Relaxed structures from a DFT study of the reaction OH* + MeSO3H → O3SMe* + H2O (surface group's replacement) on hydroxylated monoclinic HfO2(-111), with 2.3 terminal OH and 2.3 bridging OH per nm²

They can include metastable forms and reference structures, such as a clean host or a free molecule. Learned potentials proposed many of the starting structures, and made any amorphous part.

A slab (CH16Hf36O81S), relaxed in r2SCAN+rVV10 with the first 45 atoms held:
135
Lattice="11.8704 0 0 -4.9449 11.0328 0 0 0 30" pbc="T T F"
H 5.751 0.775 6.004
H 0.148 4.439 6
H 6.411 8.122 6.001
O 6.536 0.742 6.556
O 0.933 4.409 6.553
O 7.196 8.091 6.554
H 7.313 2.317 6.789
H 1.708 5.995 6.787
H -3.897 9.674 6.787
O 7.827 3.063 7.194
O 2.221 6.74 7.193
O -3.384 10.418 7.194
O 10.59 0.437 7.717
O 4.985 4.115 7.717
O -0.62 7.793 7.717
O 4.18 0.523 7.891
O -1.425 4.201 7.891
O 4.84 7.878 7.891
O 1.743 1.992 8.309
Hf 9.5 2.307 8.263
O 8.008 5.67 8.308
Hf 3.895 5.984 8.263
O 2.403 9.348 8.307
Hf -1.71 9.662 8.263
Hf 6.26 0.164 8.485
O 8.253 0.694 8.528
Hf 3.756 2.563 8.468
Hf 0.655 3.841 8.484
O 2.648 4.372 8.528
Hf -1.849 6.241 8.467
Hf 6.92 7.519 8.484
O -2.957 8.05 8.527
Hf 4.416 9.918 8.467
Hf 0.508 0.409 8.787
Hf 6.774 4.087 8.787
Hf 1.168 7.764 8.787
O 5.817 2.115 9.188
O 0.213 5.793 9.187
O 6.478 9.47 9.187
O -0.555 2.245 9.378
O 5.71 5.923 9.378
O 0.105 9.6 9.378
O 8.502 3.201 9.729
O 2.897 6.879 9.728
O -2.708 10.556 9.728
O 3.696 2.758 10.435
O -1.907 6.447 10.434
O 4.359 10.117 10.434
O 6.611 0.149 10.79
O 1.006 3.824 10.786
O 7.274 7.503 10.79
O 0.205 0.3 10.936
O 6.471 3.974 10.938
O 0.864 7.657 10.941
Hf 5.491 1.974 11.294
Hf -0.116 5.657 11.296
Hf 6.154 9.332 11.298
Hf -0.271 2.275 11.544
Hf 5.998 5.952 11.546
O 4.227 0.412 11.627
O -1.382 4.091 11.617
O 4.889 7.766 11.627
Hf 0.392 9.634 11.572
O 9.621 1.684 11.671
O 4.018 5.356 11.667
Hf 2.906 7.171 11.747
O -1.581 9.036 11.686
Hf 8.51 3.495 11.751
Hf -2.694 10.849 11.753
Hf 8.361 0.118 11.983
Hf 2.753 3.798 11.979
Hf -2.849 7.473 11.989
O 2.435 9.148 12.35
O 1.766 1.789 12.358
O 8.037 5.469 12.355
O 7.232 1.949 12.514
O 1.629 5.632 12.498
O -3.963 9.313 12.499
O 4.555 3.007 12.842
O -1.057 6.68 12.849
O 5.214 10.377 12.835
O -0.287 2.534 13.577
O 5.976 6.175 13.578
O 0.388 9.894 13.609
O 8.798 3.519 13.922
O 3.2 7.19 13.917
O -2.395 10.887 13.949
O 2.419 3.668 14.065
O -3.191 7.324 14.084
O 3.091 11.009 14.081
Hf 1.459 1.683 14.504
Hf 7.734 5.352 14.513
Hf 2.136 9.021 14.498
O -0.009 5.061 14.747
O 6.254 8.731 14.666
O 5.585 1.385 14.779
Hf 7.59 1.919 14.799
Hf 4.494 3.223 14.798
Hf 1.983 5.6 14.799
Hf -1.116 6.884 14.813
Hf -3.618 9.272 14.81
Hf 5.161 10.556 14.799
O 0.24 0.089 14.996
Hf -1.265 3.465 15.04
O 6.511 3.761 15.023
Hf 5.013 7.147 15.027
O 0.904 7.441 15.01
Hf -0.621 10.833 15.1
O 9.656 1.566 15.409
O 4.053 5.24 15.413
O -1.544 8.896 15.38
O 3.239 1.714 15.564
O -2.344 5.331 15.575
O 3.944 9.007 15.563
O 0.416 2.713 16.105
O 6.681 6.392 16.095
O 1.189 10.038 16.106
H 1.713 10.829 16.427
H 0.928 3.475 16.489
H 7.191 7.14 16.51
O 7.314 1.305 16.74
O 1.707 4.997 16.735
O 7.883 8.7 16.706
H 8.126 1.255 17.252
H 2.514 4.991 17.256
H -3.411 8.937 17.439
O -0.72 10.867 17.444
H 0.087 10.335 17.624
H 2.901 2.258 17.828
O -2.918 10.768 18.513
C 3.399 1.94 18.744
S 3.354 0.183 18.782
H 4.44 2.259 18.774
H 2.859 2.278 19.628
O -0.836 10.704 19.877

A slab (CH16Hf36O81S), relaxed in r2SCAN+rVV10 with the first 45 atoms held:
135
Lattice="11.8704 0 0 -4.9449 11.0328 0 0 0 30" pbc="T T F"
H 5.751 0.775 6.004
H 0.148 4.439 6
H 6.411 8.122 6.001
O 6.536 0.742 6.556
O 0.933 4.409 6.553
O 7.196 8.091 6.554
H 7.313 2.317 6.789
H 1.708 5.995 6.787
H -3.897 9.674 6.787
O 7.827 3.063 7.194
O 2.221 6.74 7.193
O -3.384 10.418 7.194
O 10.59 0.437 7.717
O 4.985 4.115 7.717
O -0.62 7.793 7.717
O 4.18 0.523 7.891
O -1.425 4.201 7.891
O 4.84 7.878 7.891
O 1.743 1.992 8.309
Hf 9.5 2.307 8.263
O 8.008 5.67 8.308
Hf 3.895 5.984 8.263
O 2.403 9.348 8.307
Hf -1.71 9.662 8.263
Hf 6.26 0.164 8.485
O 8.253 0.694 8.528
Hf 3.756 2.563 8.468
Hf 0.655 3.841 8.484
O 2.648 4.372 8.528
Hf -1.849 6.241 8.467
Hf 6.92 7.519 8.484
O -2.957 8.05 8.527
Hf 4.416 9.918 8.467
Hf 0.508 0.409 8.787
Hf 6.774 4.087 8.787
Hf 1.168 7.764 8.787
O 5.817 2.115 9.188
O 0.213 5.793 9.187
O 6.478 9.47 9.187
O -0.555 2.245 9.378
O 5.71 5.923 9.378
O 0.105 9.6 9.378
O 8.502 3.201 9.729
O 2.897 6.879 9.728
O -2.708 10.556 9.728
O 3.701 2.773 10.426
O -1.906 6.45 10.431
O 4.371 10.142 10.439
O 6.617 0.143 10.798
O 1.008 3.827 10.778
O 7.283 7.523 10.793
O 0.207 0.294 10.945
O 6.464 3.978 10.937
O 0.862 7.664 10.945
Hf 5.499 1.976 11.29
Hf -0.11 5.652 11.289
Hf 6.146 9.338 11.288
Hf -0.269 2.281 11.548
Hf 5.998 5.963 11.544
O 4.222 0.41 11.583
O -1.385 4.086 11.592
O 4.88 7.769 11.563
Hf 0.389 9.642 11.594
O 9.636 1.665 11.702
O 4.036 5.362 11.71
O -1.593 9.039 11.706
Hf -2.682 10.868 11.749
Hf 8.511 3.481 11.75
Hf 2.904 7.182 11.75
Hf 8.353 0.116 12.009
Hf 2.756 3.803 11.968
Hf -2.843 7.463 11.978
O 1.769 1.804 12.341
O 8.033 5.46 12.337
O 2.436 9.158 12.35
O 7.235 1.949 12.494
O 1.629 5.64 12.486
O -3.975 9.322 12.552
O 4.52 2.948 12.834
O -1.07 6.657 12.838
O 5.206 10.283 12.879
O -0.27 2.577 13.573
O 6.034 6.356 13.567
O 0.399 9.944 13.624
O 8.838 3.516 13.922
O 3.22 7.206 13.911
O -2.354 10.92 13.935
O 8.042 0.009 14.108
O 2.429 3.701 14.05
O -3.211 7.323 14.072
Hf 1.486 1.715 14.49
Hf 7.763 5.356 14.475
Hf 2.134 9.042 14.499
Hf -3.561 9.318 14.691
Hf 7.61 1.972 14.846
Hf 4.493 3.248 14.783
O 6.476 3.818 14.759
O 0.001 5.054 14.756
Hf 1.989 5.615 14.801
Hf -1.107 6.876 14.797
Hf 5.17 10.573 14.829
O 0.262 0.117 14.92
O 5.619 1.43 14.912
O 0.906 7.435 14.974
Hf -1.248 3.463 15.06
Hf 5.015 7.157 15.053
O 6.362 8.772 15.065
Hf -0.593 10.879 15.198
O -1.601 8.851 15.31
O 9.707 1.519 15.402
O 4.077 5.277 15.405
O 3.245 1.758 15.533
O 3.946 8.999 15.549
O -2.342 5.343 15.571
O 0.431 2.701 16.111
O 6.665 6.258 16.12
O 1.174 10.017 16.055
H 0.951 3.449 16.507
O 1.725 5.008 16.723
H 7.185 6.767 16.749
O 7.532 2.29 16.81
O -3.529 9.47 16.954
H 1.196 9.877 17.025
H 2.509 4.983 17.278
H -2.645 9.78 17.273
O -1.174 10.735 17.26
H 8.239 1.95 17.362
H -4.187 10.016 17.398
H 5.603 1.734 18.041
H 3.932 2.097 18.626
O 0.679 10.062 18.687
S -0.55 10.833 18.654
C 4.833 1.507 18.782
O -1.559 10.519 19.624
H 5.222 1.665 19.786

A slab (CH16Hf36O81S), relaxed in r2SCAN+rVV10 with the first 45 atoms held:
135
Lattice="11.8704 0 0 -4.9449 11.0328 0 0 0 30" pbc="T T F"
H 5.751 0.775 6.004
H 0.148 4.439 6
H 6.411 8.122 6.001
O 6.536 0.742 6.556
O 0.933 4.409 6.553
O 7.196 8.091 6.554
H 7.313 2.317 6.789
H 1.708 5.995 6.787
H -3.897 9.674 6.787
O 7.827 3.063 7.194
O 2.221 6.74 7.193
O -3.384 10.418 7.194
O 10.59 0.437 7.717
O 4.985 4.115 7.717
O -0.62 7.793 7.717
O 4.18 0.523 7.891
O -1.425 4.201 7.891
O 4.84 7.878 7.891
O 1.743 1.992 8.309
Hf 9.5 2.307 8.263
O 8.008 5.67 8.308
Hf 3.895 5.984 8.263
O 2.403 9.348 8.307
Hf -1.71 9.662 8.263
Hf 6.26 0.164 8.485
O 8.253 0.694 8.528
Hf 3.756 2.563 8.468
Hf 0.655 3.841 8.484
O 2.648 4.372 8.528
Hf -1.849 6.241 8.467
Hf 6.92 7.519 8.484
O -2.957 8.05 8.527
Hf 4.416 9.918 8.467
Hf 0.508 0.409 8.787
Hf 6.774 4.087 8.787
Hf 1.168 7.764 8.787
O 5.817 2.116 9.188
O 0.213 5.793 9.187
O 6.478 9.47 9.187
O -0.556 2.245 9.378
O 5.71 5.923 9.378
O 0.104 9.6 9.378
O 8.502 3.201 9.728
O 2.897 6.879 9.728
O -2.708 10.556 9.728
O 3.706 2.769 10.433
O -1.906 6.455 10.432
O 4.361 10.135 10.443
O 6.625 0.144 10.803
O 1.01 3.827 10.775
O 7.273 7.522 10.8
O 0.207 0.298 10.947
O 6.473 3.976 10.943
O 0.86 7.656 10.937
Hf 5.505 1.976 11.297
Hf -0.114 5.651 11.29
Hf 6.126 9.349 11.323
Hf -0.266 2.282 11.548
Hf 5.997 5.963 11.542
Hf 0.395 9.636 11.545
O 4.227 0.416 11.599
O -1.387 4.093 11.585
O 4.875 7.762 11.596
O 9.638 1.675 11.709
O 4.026 5.357 11.683
O -1.594 9.041 11.678
Hf -2.691 10.865 11.74
Hf 8.515 3.491 11.751
Hf 2.9 7.167 11.751
Hf 8.388 0.099 12.035
Hf 2.757 3.798 11.977
Hf -2.849 7.47 11.98
O 1.777 1.804 12.343
O 8.035 5.48 12.342
O 2.419 9.142 12.363
O 7.249 1.945 12.514
O 1.62 5.62 12.493
O -3.975 9.318 12.543
O 4.55 2.995 12.845
O -1.066 6.675 12.849
O 5.189 10.284 12.907
O -0.244 2.623 13.56
O 6.013 6.272 13.575
O 0.355 9.887 13.58
O 8.808 3.573 13.911
O 3.188 7.163 13.897
O -2.375 10.899 13.898
O 2.443 3.678 14.079
O -3.188 7.353 14.098
O 3.067 10.995 14.134
Hf 1.474 1.712 14.494
Hf 7.748 5.36 14.49
Hf 2.125 9.023 14.5
Hf -3.617 9.341 14.703
O 5.599 1.398 14.755
Hf 7.606 1.942 14.8
Hf 4.499 3.219 14.806
O -0.011 5.094 14.76
Hf 1.982 5.606 14.81
Hf -1.112 6.893 14.811
O 0.243 0.127 14.88
Hf -1.255 3.481 15.049
O 6.504 3.786 14.959
Hf 4.992 7.142 15.042
O 0.89 7.458 15.012
O 6.324 8.746 14.955
Hf 5.131 10.577 14.973
Hf -0.585 10.848 15.04
O 9.677 1.609 15.272
O 4.072 5.256 15.415
O -1.609 8.926 15.44
O 3.888 8.916 15.525
O 3.264 1.671 15.568
O -2.35 5.364 15.584
O 0.432 2.714 16.074
O 6.658 6.307 16.134
O 1.076 10.075 16.109
H 0.938 3.436 16.527
H 1.608 10.807 16.508
O 7.38 1.404 16.729
O 1.718 5.022 16.738
H 7.162 6.923 16.676
O -3.661 9.406 16.948
O 5.28 10.555 17.128
H -2.751 9.289 17.249
H 8.173 1.442 17.281
H 2.507 4.982 17.285
H -4.093 10.137 17.501
O 10.143 1.712 18.234
S 10.691 0.379 18.263
O 0.277 0.277 18.378
H 3.98 10.597 19.58
H 5.445 9.576 19.708
C 5.064 10.594 19.676
H 10.318 0.116 20.56

A slab (CH14Hf36O80S), relaxed in r2SCAN+rVV10 with the first 45 atoms held:
132
Lattice="11.8704 0 0 -4.9449 11.0328 0 0 0 30" pbc="T T F"
H 5.751 0.775 6.004
H 0.148 4.439 6
H 6.411 8.122 6.001
O 6.536 0.742 6.556
O 0.933 4.409 6.553
O 7.196 8.091 6.554
H 7.313 2.317 6.789
H 1.708 5.995 6.787
H -3.897 9.674 6.787
O 7.827 3.063 7.194
O 2.221 6.74 7.193
O -3.384 10.418 7.194
O 10.59 0.437 7.717
O 4.985 4.115 7.717
O -0.62 7.793 7.717
O 4.18 0.523 7.891
O -1.425 4.201 7.891
O 4.84 7.878 7.891
O 1.743 1.992 8.309
Hf 9.5 2.307 8.263
O 8.008 5.67 8.308
Hf 3.895 5.984 8.263
O 2.403 9.348 8.307
Hf -1.71 9.662 8.263
Hf 6.26 0.164 8.485
O 8.253 0.694 8.528
Hf 3.756 2.563 8.468
Hf 0.655 3.841 8.484
O 2.648 4.372 8.528
Hf -1.849 6.241 8.467
Hf 6.92 7.519 8.484
O -2.957 8.05 8.527
Hf 4.416 9.918 8.467
Hf 0.508 0.409 8.787
Hf 6.774 4.087 8.787
Hf 1.168 7.764 8.787
O 5.817 2.115 9.188
O 0.213 5.793 9.187
O 6.478 9.47 9.187
O -0.555 2.245 9.378
O 5.71 5.923 9.378
O 0.105 9.6 9.378
O 8.502 3.201 9.729
O 2.897 6.879 9.728
O -2.708 10.556 9.728
O 3.705 2.771 10.432
O -1.904 6.454 10.433
O 4.362 10.131 10.44
O 6.623 0.145 10.798
O 1.009 3.832 10.778
O 7.273 7.517 10.8
O 0.205 0.297 10.945
O 6.471 3.976 10.943
O 0.863 7.656 10.939
Hf 5.501 1.976 11.296
Hf -0.114 5.654 11.293
Hf 6.133 9.345 11.318
Hf -0.268 2.282 11.541
Hf 0.395 9.636 11.549
O 4.227 0.415 11.594
O -1.389 4.094 11.585
Hf 5.997 5.962 11.552
O 4.878 7.763 11.601
O 9.634 1.676 11.703
Hf 8.512 3.492 11.75
O 4.024 5.36 11.684
O -1.589 9.039 11.68
Hf -2.69 10.864 11.74
Hf 2.904 7.171 11.755
Hf 8.38 0.102 12.019
Hf 2.757 3.802 11.976
Hf -2.847 7.469 11.981
O 1.774 1.807 12.334
O 8.033 5.475 12.345
O 2.422 9.145 12.365
O 7.242 1.945 12.516
O 1.624 5.628 12.501
O -3.966 9.314 12.532
O 4.545 2.994 12.845
O -1.065 6.672 12.853
O 5.187 10.297 12.89
O -0.254 2.62 13.555
O 5.997 6.253 13.589
O 0.366 9.897 13.582
O 8.809 3.547 13.911
O 3.199 7.182 13.916
O -2.365 10.905 13.891
O 2.433 3.674 14.074
O -3.193 7.345 14.09
O 3.082 11.009 14.12
Hf 1.478 1.711 14.478
Hf 7.745 5.355 14.495
Hf 2.129 9.029 14.51
Hf -3.609 9.336 14.7
O 0.239 0.133 14.766
O 5.591 1.391 14.763
Hf 7.591 1.932 14.799
Hf 4.493 3.216 14.807
O -0.011 5.089 14.771
Hf 1.983 5.609 14.808
Hf -1.12 6.898 14.816
O 6.308 8.741 14.867
Hf 5.144 10.585 14.925
Hf -1.258 3.482 15.03
O 6.506 3.763 14.963
O 0.891 7.458 15.006
Hf 5 7.151 15.069
Hf -0.596 10.831 15.052
O 9.662 1.606 15.375
O 4.055 5.245 15.415
O -1.617 8.925 15.4
O 3.9 8.964 15.548
O 3.256 1.671 15.574
O -2.351 5.351 15.58
O 0.418 2.697 16.092
O 6.661 6.269 16.09
O 1.072 10.06 16.108
H 0.938 3.443 16.495
H 1.594 10.807 16.504
O 7.333 1.331 16.73
O 1.71 5.002 16.735
H 6.985 6.746 16.864
O -3.854 9.499 16.883
O 5.777 10.509 17.074
H 8.139 1.259 17.249
H 2.512 4.964 17.262
S 6.749 9.574 17.672
O 6.206 8.265 17.957
H 0.705 0.288 18.947
C 7.232 10.336 19.181
H -3.885 9.708 19.649
H 6.346 10.414 19.809

A slab (CH14Hf36O80S), relaxed in r2SCAN+rVV10 with the first 45 atoms held:
132
Lattice="11.8704 0 0 -4.9449 11.0328 0 0 0 30" pbc="T T F"
H 5.751 0.775 6.004
H 0.148 4.439 6
H 6.411 8.122 6.001
O 6.536 0.742 6.556
O 0.933 4.409 6.553
O 7.196 8.091 6.554
H 7.313 2.317 6.789
H 1.708 5.995 6.787
H -3.897 9.674 6.787
O 7.827 3.063 7.194
O 2.221 6.74 7.193
O -3.384 10.418 7.194
O 10.59 0.437 7.717
O 4.985 4.115 7.717
O -0.62 7.793 7.717
O 4.18 0.523 7.891
O -1.425 4.201 7.891
O 4.84 7.878 7.891
O 1.743 1.992 8.309
Hf 9.5 2.307 8.263
O 8.008 5.67 8.308
Hf 3.895 5.984 8.263
O 2.403 9.348 8.307
Hf -1.71 9.662 8.263
Hf 6.26 0.164 8.485
O 8.253 0.694 8.528
Hf 3.756 2.563 8.468
Hf 0.655 3.841 8.484
O 2.648 4.372 8.528
Hf -1.849 6.241 8.467
Hf 6.92 7.519 8.484
O -2.957 8.05 8.527
Hf 4.416 9.918 8.467
Hf 0.508 0.409 8.787
Hf 6.774 4.087 8.787
Hf 1.168 7.764 8.787
O 5.817 2.115 9.188
O 0.213 5.793 9.187
O 6.478 9.47 9.187
O -0.555 2.245 9.378
O 5.71 5.923 9.378
O 0.105 9.6 9.378
O 8.502 3.201 9.729
O 2.897 6.879 9.728
O -2.708 10.556 9.728
O 3.702 2.778 10.43
O -1.907 6.449 10.439
O 4.369 10.124 10.438
O 6.618 0.146 10.79
O 1.004 3.838 10.781
O 7.286 7.515 10.807
O 0.209 0.293 10.945
O 6.466 3.973 10.936
O 0.859 7.656 10.949
Hf 5.495 1.981 11.294
Hf -0.119 5.657 11.308
Hf 6.147 9.33 11.287
Hf -0.267 2.283 11.544
Hf 6 5.957 11.545
O 4.219 0.42 11.574
O -1.387 4.082 11.605
O 4.886 7.768 11.6
Hf 0.388 9.638 11.577
O 9.631 1.663 11.687
O 4.026 5.363 11.683
O -1.593 9.041 11.701
Hf -2.68 10.882 11.739
Hf 8.512 3.478 11.751
Hf 2.903 7.173 11.752
Hf 8.357 0.108 11.993
Hf 2.754 3.804 11.978
Hf -2.822 7.444 12.01
O 1.763 1.826 12.328
O 8.026 5.449 12.348
O 2.442 9.147 12.346
O 7.23 1.941 12.505
O 1.628 5.632 12.505
O -3.968 9.315 12.539
O 4.543 2.996 12.846
O -1.086 6.629 12.879
O 5.223 10.312 12.873
O -0.279 2.549 13.576
O 5.99 6.248 13.578
O 0.429 9.981 13.582
O 8.801 3.494 13.913
O 3.207 7.2 13.917
O -2.405 10.99 13.899
O 2.428 3.681 14.076
O -3.256 7.282 14.115
O 3.107 11.023 14.086
Hf 1.478 1.722 14.505
Hf 7.744 5.329 14.495
Hf 2.119 9.047 14.497
Hf -3.602 9.329 14.62
O 5.587 1.401 14.782
Hf 7.58 1.916 14.813
Hf 4.492 3.221 14.809
O -0.007 5.061 14.78
Hf 1.974 5.617 14.811
Hf 5.162 10.571 14.832
Hf -1.129 6.874 14.887
O 6.316 8.756 14.94
O -1.562 8.921 14.925
O 0.26 0.102 14.982
O 6.5 3.767 14.994
Hf 4.997 7.141 15.04
O 0.896 7.455 14.982
Hf -1.265 3.459 15.051
Hf -0.618 10.847 15.132
O 9.673 1.556 15.431
O 4.065 5.265 15.421
O 3.258 1.716 15.584
O 9.501 5.276 15.58
O 3.929 9.015 15.556
O 0.414 2.711 16.116
O 6.663 6.316 16.134
O 1.136 10.059 16.078
H 0.931 3.462 16.512
H 1.634 10.794 16.517
H 7.208 6.99 16.562
O 1.723 5.009 16.738
O 7.327 1.35 16.753
O -3.467 8.888 16.827
O -1.363 7.671 17.187
O -1.431 10.192 17.182
H 8.14 1.316 17.265
H 2.533 4.958 17.253
S -2.107 8.904 17.454
C -2.401 8.921 19.185
H -2.951 8.018 19.44
H -2.972 9.816 19.421
H -1.433 8.935 19.68

A slab (CH14Hf36O80S), relaxed in r2SCAN+rVV10 with the first 45 atoms held:
132
Lattice="11.8704 0 0 -4.9449 11.0328 0 0 0 30" pbc="T T F"
H 5.751 0.775 6.004
H 0.148 4.439 6
H 6.411 8.122 6.001
O 6.536 0.742 6.556
O 0.933 4.409 6.553
O 7.196 8.091 6.554
H 7.313 2.317 6.789
H 1.708 5.995 6.787
H -3.897 9.674 6.787
O 7.827 3.063 7.194
O 2.221 6.74 7.193
O -3.384 10.418 7.194
O 10.59 0.437 7.717
O 4.985 4.115 7.717
O -0.62 7.793 7.717
O 4.18 0.523 7.891
O -1.425 4.201 7.891
O 4.84 7.878 7.891
O 1.743 1.992 8.309
Hf 9.5 2.307 8.263
O 8.008 5.67 8.308
Hf 3.895 5.984 8.263
O 2.403 9.348 8.307
Hf -1.71 9.662 8.263
Hf 6.26 0.164 8.485
O 8.253 0.694 8.528
Hf 3.756 2.563 8.468
Hf 0.655 3.841 8.484
O 2.648 4.372 8.528
Hf -1.849 6.241 8.467
Hf 6.92 7.519 8.484
O -2.957 8.05 8.527
Hf 4.416 9.918 8.467
Hf 0.508 0.409 8.787
Hf 6.774 4.087 8.787
Hf 1.168 7.764 8.787
O 5.817 2.115 9.188
O 0.213 5.793 9.187
O 6.478 9.47 9.187
O -0.555 2.245 9.378
O 5.71 5.923 9.378
O 0.105 9.6 9.378
O 8.502 3.201 9.729
O 2.897 6.879 9.728
O -2.708 10.556 9.728
O 3.702 2.779 10.43
O -1.907 6.449 10.439
O 4.369 10.123 10.438
O 6.618 0.146 10.79
O 1.003 3.839 10.782
O 7.286 7.515 10.807
O 0.209 0.293 10.945
O 6.466 3.974 10.935
O 0.859 7.656 10.949
Hf 5.495 1.981 11.293
Hf -0.119 5.657 11.308
Hf 6.147 9.329 11.287
Hf -0.268 2.283 11.544
Hf 6 5.957 11.545
O 4.219 0.42 11.574
O -1.387 4.082 11.604
O 4.885 7.768 11.599
Hf 0.387 9.639 11.576
O 9.631 1.662 11.686
O 4.026 5.363 11.683
O -1.593 9.041 11.701
Hf -2.681 10.883 11.739
Hf 8.511 3.479 11.751
Hf 2.902 7.173 11.752
Hf 8.357 0.108 11.993
Hf 2.754 3.804 11.978
Hf -2.822 7.445 12.01
O 1.764 1.826 12.328
O 8.026 5.449 12.348
O 2.443 9.147 12.346
O 7.23 1.942 12.504
O 1.628 5.632 12.505
O -3.968 9.315 12.539
O 4.544 2.995 12.846
O -1.086 6.63 12.879
O 5.223 10.311 12.873
O -0.279 2.55 13.576
O 5.991 6.249 13.578
O 0.428 9.98 13.582
O 8.802 3.495 13.913
O 3.207 7.199 13.917
O -2.404 10.989 13.899
O 2.427 3.681 14.076
O -3.257 7.282 14.116
O 3.108 11.024 14.085
Hf 1.478 1.723 14.506
Hf 7.745 5.33 14.495
Hf 2.117 9.046 14.497
Hf -3.602 9.329 14.622
O 5.587 1.402 14.782
Hf 7.582 1.916 14.813
Hf 4.494 3.221 14.809
O -0.007 5.061 14.781
Hf 1.976 5.616 14.81
Hf 5.162 10.571 14.831
Hf -1.128 6.874 14.887
O 6.317 8.756 14.942
O -1.562 8.92 14.926
O 0.26 0.103 14.981
O 6.501 3.767 14.993
Hf 4.998 7.141 15.04
O 0.896 7.455 14.982
Hf -1.264 3.46 15.051
Hf -0.619 10.848 15.132
O 9.673 1.557 15.43
O 4.065 5.265 15.421
O 3.257 1.716 15.584
O 9.502 5.277 15.581
O 3.929 9.015 15.555
O 0.414 2.711 16.116
O 6.663 6.316 16.135
O 1.137 10.06 16.078
H 0.931 3.461 16.513
H 1.634 10.796 16.516
H 7.207 6.99 16.561
O 1.724 5.011 16.738
O 7.328 1.35 16.753
O -3.466 8.891 16.828
H 2.535 4.957 17.25
O -1.361 7.678 17.192
O -1.432 10.198 17.177
H 8.139 1.316 17.266
S -2.106 8.911 17.455
C -2.399 8.938 19.185
H -2.943 8.034 19.449
H -2.974 9.832 19.415
H -1.429 8.963 19.677

A slab (CH14Hf36O80S), relaxed in r2SCAN+rVV10 with the first 45 atoms held:
132
Lattice="11.8704 0 0 -4.9449 11.0328 0 0 0 30" pbc="T T F"
H 5.751 0.775 6.004
H 0.148 4.439 6
H 6.411 8.122 6.001
O 6.536 0.742 6.556
O 0.933 4.409 6.553
O 7.196 8.091 6.554
H 7.313 2.317 6.789
H 1.708 5.995 6.787
H -3.897 9.674 6.787
O 7.827 3.063 7.194
O 2.221 6.74 7.193
O -3.384 10.418 7.194
O 10.59 0.437 7.717
O 4.985 4.115 7.717
O -0.62 7.793 7.717
O 4.18 0.523 7.891
O -1.425 4.201 7.891
O 4.84 7.878 7.891
O 1.743 1.992 8.309
Hf 9.5 2.307 8.263
O 8.008 5.67 8.308
Hf 3.895 5.984 8.263
O 2.403 9.348 8.307
Hf -1.71 9.662 8.263
Hf 6.26 0.164 8.485
O 8.253 0.694 8.528
Hf 3.756 2.563 8.468
Hf 0.655 3.841 8.484
O 2.648 4.372 8.528
Hf -1.849 6.241 8.467
Hf 6.92 7.519 8.484
O -2.957 8.05 8.527
Hf 4.416 9.918 8.467
Hf 0.508 0.409 8.787
Hf 6.774 4.087 8.787
Hf 1.168 7.764 8.787
O 5.817 2.116 9.188
O 0.213 5.793 9.187
O 6.478 9.47 9.187
O -0.556 2.245 9.378
O 5.71 5.923 9.378
O 0.104 9.6 9.378
O 8.502 3.201 9.728
O 2.897 6.879 9.728
O -2.708 10.556 9.728
O 3.705 2.771 10.432
O -1.904 6.454 10.433
O 4.362 10.131 10.44
O 6.623 0.145 10.798
O 1.009 3.832 10.777
O 7.273 7.517 10.8
O 0.205 0.297 10.945
O 6.471 3.976 10.943
O 0.863 7.656 10.939
Hf 5.501 1.977 11.296
Hf -0.114 5.654 11.293
Hf 6.133 9.345 11.318
Hf -0.268 2.282 11.541
Hf 0.395 9.636 11.549
O 4.227 0.415 11.593
O -1.389 4.094 11.585
Hf 5.997 5.962 11.552
O 4.878 7.763 11.6
O 9.634 1.676 11.703
O 4.024 5.36 11.684
O -1.589 9.039 11.68
Hf -2.69 10.864 11.739
Hf 8.512 3.492 11.75
Hf 2.904 7.171 11.755
Hf 8.38 0.102 12.019
Hf 2.757 3.801 11.976
Hf -2.847 7.469 11.981
O 1.774 1.808 12.334
O 8.033 5.475 12.345
O 2.422 9.145 12.365
O 7.242 1.944 12.516
O 1.624 5.628 12.501
O -3.966 9.314 12.531
O 4.546 2.994 12.845
O -1.065 6.672 12.853
O 5.187 10.296 12.89
O -0.254 2.621 13.555
O 5.997 6.252 13.589
O 0.367 9.897 13.582
O 8.809 3.547 13.911
O 3.199 7.182 13.915
O -2.365 10.905 13.891
O 2.433 3.674 14.074
O -3.193 7.345 14.09
O 3.082 11.009 14.12
Hf 1.478 1.712 14.478
Hf 7.744 5.356 14.496
Hf 2.129 9.029 14.51
Hf -3.609 9.336 14.699
O 0.238 0.133 14.765
O 5.591 1.391 14.762
Hf 7.59 1.933 14.799
Hf 4.492 3.216 14.807
O -0.011 5.089 14.771
Hf 1.982 5.609 14.808
Hf -1.12 6.898 14.816
O 6.309 8.741 14.869
Hf 5.144 10.585 14.925
Hf -1.258 3.482 15.03
O 6.506 3.764 14.963
O 0.891 7.458 15.006
Hf 5 7.151 15.068
Hf -0.596 10.83 15.052
O 9.662 1.606 15.375
O 4.055 5.246 15.414
O -1.616 8.925 15.399
O 3.9 8.964 15.548
O 3.256 1.671 15.574
O -2.351 5.351 15.58
O 0.418 2.697 16.091
O 6.659 6.27 16.091
O 1.072 10.06 16.107
H 0.938 3.443 16.494
H 1.594 10.807 16.505
O 7.332 1.332 16.73
O 1.71 5 16.735
H 6.985 6.749 16.863
O -3.849 9.508 16.88
O 5.778 10.509 17.074
H 8.136 1.262 17.251
H 2.512 4.963 17.262
S 6.756 9.581 17.673
O 6.221 8.271 17.967
H 0.707 0.309 18.934
C -4.63 10.356 19.175
H -3.87 9.734 19.644
H 6.358 10.432 19.806
